Relaxed structures: R-3m NaTlO2(10-14) on C2/m In2Ge2O7(010)

3 cells of NaTlO2(10-14) on 2 of In2Ge2O7(010), with [12-3-1] along [101]; the film is strained by −0.2% and −3.5% in the plane and +2.2% along its normal. The learned potential PET-MAD placed the film on the substrate, for up to three pairs of terminations. DFT then relaxed up to 6 Å on each side of the interface, with the rest of the substrate held and the rest of the film rigid, and the same atoms of each slab alone.

The interface (20 Ge, 20 In, 30 Na, 130 O and 30 Tl atoms), relaxed in r2SCAN+rVV10:
230
Lattice="3.5105 6.5385 0 -6.3665 6.5385 0 0 0 60.48" pbc="T T F"
O 0.713 1.854 7.727
O -2.145 4.686 7.722
O -0.715 8.393 7.727
O -3.573 11.225 7.722
In -0.715 3.272 7.937
In -2.143 9.811 7.937
O -3.897 6.54 8.806
O 1.042 6.54 8.806
Ge -3.05 5.064 9.191
Ge 1.888 5.064 9.191
Ge -4.744 8.017 9.191
Ge 0.195 8.017 9.191
O -1.941 2.545 9.487
O 0.513 3.999 9.488
O -3.369 9.083 9.487
O -0.915 10.538 9.488
O 0.666 1.473 10.674
O -2.095 5.066 10.673
O -0.762 8.011 10.674
O -3.523 11.605 10.673
In -0.714 3.271 11.088
In -2.143 9.809 11.088
In -0.001 0.001 12.031
In -1.429 6.539 12.031
O -1.387 1.701 12.316
O -0.042 4.838 12.317
O -2.815 8.24 12.316
O -1.47 11.377 12.317
O -3.183 3.269 13.751
O 1.755 3.269 13.751
Ge -3.974 4.805 13.751
Ge 0.964 4.805 13.751
O -2.644 5.948 13.751
O 2.294 5.948 13.751
O -5.15 7.129 13.751
O -0.212 7.129 13.751
Ge -3.82 8.272 13.751
Ge 1.118 8.272 13.751
O -1.421 1.696 15.215
O -0.007 4.842 15.215
O -2.849 8.235 15.215
O -1.435 11.38 15.215
In 0 0 15.456
In -1.428 6.539 15.456
In -0.714 3.269 16.451
In -2.142 9.808 16.451
O 0.707 1.573 16.691
O -2.135 4.966 16.691
O -0.721 8.111 16.691
O -3.563 11.504 16.691
O -1.93 2.679 18.155
O 0.502 3.86 18.155
Ge -3.106 5.003 18.155
Ge 1.832 5.003 18.155
O -3.897 6.538 18.155
O 1.041 6.539 18.155
Ge -4.688 8.074 18.155
Ge 0.25 8.074 18.155
O -3.358 9.217 18.155
O -0.926 10.398 18.155
O 0.707 1.573 19.619
O -2.135 4.966 19.619
O -0.721 8.111 19.619
O -3.563 11.504 19.619
In -0.714 3.269 19.86
In -2.142 9.808 19.86
In 0 0 20.855
In -1.428 6.539 20.855
O -1.421 1.696 21.095
O -0.007 4.842 21.095
O -2.849 8.235 21.095
O -1.435 11.38 21.095
O -3.183 3.269 22.559
O 1.755 3.269 22.559
Ge -3.974 4.805 22.559
Ge 0.964 4.805 22.559
O -2.644 5.948 22.559
O 2.294 5.948 22.559
O -5.15 7.129 22.559
O -0.212 7.129 22.559
Ge -3.82 8.272 22.559
Ge 1.118 8.272 22.559
O -1.402 1.697 24.006
O -0.023 4.851 24.005
O -2.829 8.233 24.006
O -1.461 11.367 24.003
In -1.431 6.537 24.244
In -2.852 13.072 24.303
In -0.685 3.3 25.22
In -2.172 9.774 25.247
O 0.691 1.613 25.547
O -2.197 5.08 25.52
O -0.692 7.97 25.567
O -3.538 11.47 25.564
O -1.943 2.697 26.797
O -0.909 10.363 26.829
O 0.461 4.108 26.937
Ge -3.197 5.098 26.956
Ge 0.352 7.976 26.964
O -3.306 8.951 26.973
Ge 1.97 5.019 27.11
Ge -4.821 8.048 27.093
O -4.354 6.383 27.18
O 1.465 6.673 27.234
In -0.88 3.42 28.439
O -2.307 4.963 28.441
O 0.565 1.846 28.509
O -0.528 8.156 28.473
In -2.004 9.732 28.492
O -3.475 11.23 28.551
O -1.423 3.113 30.458
O -1.432 9.759 30.54
Na -3.141 4.984 30.573
Tl 0.173 8.161 30.704
Na -3.114 11.469 30.822
Tl 0.066 1.526 30.862
O 1.738 6.692 31.024
Na 0.185 4.893 31.078
O -4.787 6.534 31.105
O -1.566 6.716 31.091
Tl -3.143 8.177 31.105
O -4.658 9.628 31.089
O 0.184 8.15 33.16
O -0.038 1.543 33.285
Na -1.617 3.258 33.378
Na 1.666 3.251 33.44
O 0.089 5.003 33.441
Tl -4.81 6.502 33.397
Tl -1.493 6.563 33.403
Tl 1.779 6.593 33.367
O -3.088 8.096 33.386
Na -1.383 9.832 33.375
O -3.181 4.973 33.467
O -3.015 11.522 33.456
O -4.802 6.438 35.728
O -1.51 6.438 35.728
O 1.782 6.438 35.728
Na -0.024 1.611 35.794
Tl -3.207 4.881 35.794
Tl 0.085 4.881 35.794
Na -3.098 8.15 35.794
Na 0.194 8.15 35.794
Tl -2.989 11.419 35.794
O -1.613 3.323 35.861
O 1.68 3.323 35.861
O -1.394 9.861 35.861
O -3.212 4.777 38.144
O 0.081 4.777 38.144
O -2.993 11.315 38.144
Tl -1.616 3.219 38.21
Tl 1.676 3.219 38.21
Na -4.8 6.488 38.21
Na -1.508 6.488 38.21
Na 1.785 6.488 38.21
Tl -1.398 9.758 38.21
O -0.022 1.661 38.276
O -3.096 8.2 38.276
O 0.196 8.2 38.276
Tl -0.026 1.557 40.626
O -1.621 3.115 40.559
O 1.672 3.115 40.559
Na -3.209 4.827 40.626
Na 0.083 4.827 40.626
Tl -3.1 8.096 40.626
Tl 0.193 8.096 40.626
O -1.403 9.653 40.559
Na -2.991 11.365 40.626
O -4.798 6.538 40.692
O -1.505 6.538 40.692
O 1.787 6.538 40.692
O -0.03 1.453 42.975
Na -1.618 3.165 43.041
Na 1.674 3.165 43.041
Tl -4.801 6.434 43.041
Tl -1.509 6.434 43.041
Tl 1.783 6.434 43.041
O -3.104 7.992 42.975
O 0.188 7.992 42.975
Na -1.4 9.703 43.041
O -3.207 4.877 43.108
O 0.085 4.877 43.108
O -2.989 11.415 43.108
O -4.806 6.33 45.391
O -1.514 6.33 45.391
O 1.779 6.33 45.391
Na -0.028 1.503 45.457
O -1.616 3.215 45.523
O 1.676 3.215 45.523
Tl -3.211 4.773 45.457
Tl 0.082 4.773 45.457
Na -3.102 8.042 45.457
Na 0.191 8.042 45.457
O -1.398 9.754 45.523
Tl -2.993 11.311 45.457
O -3.215 4.669 47.806
O 0.077 4.669 47.806
O -2.997 11.207 47.806
O -0.025 1.553 47.939
Tl -1.62 3.111 47.872
Na -4.803 6.38 47.873
Na -1.511 6.38 47.873
Na 1.781 6.38 47.873
O -3.1 8.092 47.939
O 0.193 8.092 47.939
Tl -4.694 9.649 47.872
Tl -1.402 9.649 47.872
O -1.622 2.995 50.224
O -4.696 9.533 50.224
O -1.404 9.533 50.224
Tl -0.028 1.437 50.283
Na -3.216 4.709 50.263
Na 0.077 4.709 50.263
O -4.798 6.426 50.313
O -1.506 6.426 50.313
O 1.786 6.426 50.313
Tl -3.103 7.976 50.283
Tl 0.19 7.976 50.283
Na -2.997 11.248 50.263
O 0.033 1.279 52.644
O -3.041 7.817 52.644
O 0.251 7.817 52.644
Na -1.621 3.067 52.741
Tl -4.821 6.246 52.659
Tl -1.529 6.246 52.659
Tl 1.763 6.246 52.659
Na -4.695 9.605 52.741
Na -1.403 9.605 52.741
O -3.271 4.791 52.757
O 0.021 4.791 52.757
O -3.053 11.329 52.757

The strained slab of R-3m NaTlO2(10-14) alone (30 Na, 60 O and 30 Tl atoms), relaxed in r2SCAN+rVV10:
120
Lattice="3.5105 6.5385 0 -6.3665 6.5385 0 0 0 35.84" pbc="T T F"
O -1.536 3.187 6.994
Na -3.196 4.919 7.013
Na 0.096 4.919 7.013
O -4.611 9.726 6.994
O -1.318 9.726 6.994
Na -2.978 11.457 7.013
Tl 0.003 1.733 7.09
O -4.869 6.7 7.103
O -1.576 6.7 7.103
O 1.716 6.7 7.103
Tl -3.071 8.271 7.09
Tl 0.222 8.271 7.09
O -0.022 1.555 9.425
O -3.096 8.094 9.425
O 0.196 8.094 9.425
Na -1.606 3.275 9.485
Na 1.686 3.275 9.485
O -3.205 4.992 9.524
O 0.087 4.992 9.524
Tl -4.796 6.547 9.469
Tl -1.503 6.547 9.469
Tl 1.789 6.547 9.469
Na -1.388 9.813 9.485
O -2.987 11.53 9.524
O -4.799 6.433 11.814
O -1.506 6.433 11.814
O 1.786 6.433 11.814
Na -0.02 1.606 11.881
O -1.609 3.318 11.947
O 1.683 3.318 11.947
Tl -3.203 4.875 11.881
Tl 0.089 4.875 11.881
Na -3.095 8.145 11.881
Na 0.198 8.145 11.881
O -1.391 9.856 11.947
Tl -2.985 11.414 11.881
O -3.208 4.771 14.23
O 0.084 4.771 14.23
O -2.99 11.31 14.23
Tl -1.613 3.214 14.296
Tl 1.68 3.214 14.296
Na -4.796 6.483 14.296
Na -1.504 6.483 14.296
Na 1.788 6.483 14.296
Tl -1.395 9.752 14.296
O -0.018 1.656 14.363
O -3.092 8.195 14.363
O 0.2 8.195 14.363
O -1.617 3.11 16.646
O -4.691 9.648 16.646
O -1.399 9.648 16.646
Tl -0.022 1.552 16.712
Na -3.205 4.821 16.712
Na 0.087 4.821 16.712
Tl -3.096 8.091 16.712
Tl 0.196 8.091 16.712
Na -2.987 11.36 16.712
O -4.794 6.533 16.779
O -1.502 6.533 16.779
O 1.791 6.533 16.779
O -0.026 1.448 19.061
Na -1.615 3.16 19.128
Na 1.678 3.16 19.128
Tl -4.798 6.429 19.128
Tl -1.505 6.429 19.128
Tl 1.787 6.429 19.128
O -3.101 7.987 19.061
O 0.192 7.987 19.061
Na -1.397 9.698 19.128
O -3.203 4.872 19.194
O 0.089 4.872 19.194
O -2.985 11.41 19.194
Na -0.024 1.498 21.543
Tl -3.207 4.768 21.543
Tl 0.085 4.768 21.543
O -4.802 6.325 21.477
O -1.51 6.325 21.477
O 1.782 6.325 21.477
Na -3.098 8.037 21.543
Na 0.194 8.037 21.543
Tl -2.989 11.306 21.543
O -1.613 3.21 21.61
O 1.68 3.21 21.61
O -1.394 9.748 21.61
O -3.212 4.663 23.893
O 0.081 4.663 23.893
O -2.993 11.202 23.893
O -0.022 1.548 24.026
Tl -1.616 3.106 23.959
Na -4.8 6.375 23.959
Na -1.508 6.375 23.959
Na 1.785 6.375 23.959
O -3.096 8.087 24.026
O 0.196 8.087 24.026
Tl -4.691 9.644 23.959
Tl -1.398 9.644 23.959
O -1.618 2.99 26.311
Na -3.212 4.704 26.349
Na 0.08 4.704 26.349
O -4.692 9.528 26.311
O -1.4 9.528 26.311
Na -2.994 11.242 26.349
Tl -0.025 1.432 26.369
O -4.795 6.421 26.4
O -1.503 6.421 26.4
O 1.79 6.421 26.4
Tl -3.099 7.97 26.369
Tl 0.193 7.97 26.369
O 0.037 1.274 28.731
Tl -4.818 6.241 28.745
Tl -1.525 6.241 28.745
Tl 1.767 6.241 28.745
O -3.037 7.812 28.731
O 0.255 7.812 28.731
Na -1.617 3.062 28.828
O -3.268 4.785 28.843
O 0.024 4.785 28.843
Na -4.692 9.6 28.828
Na -1.399 9.6 28.828
O -3.05 11.324 28.843
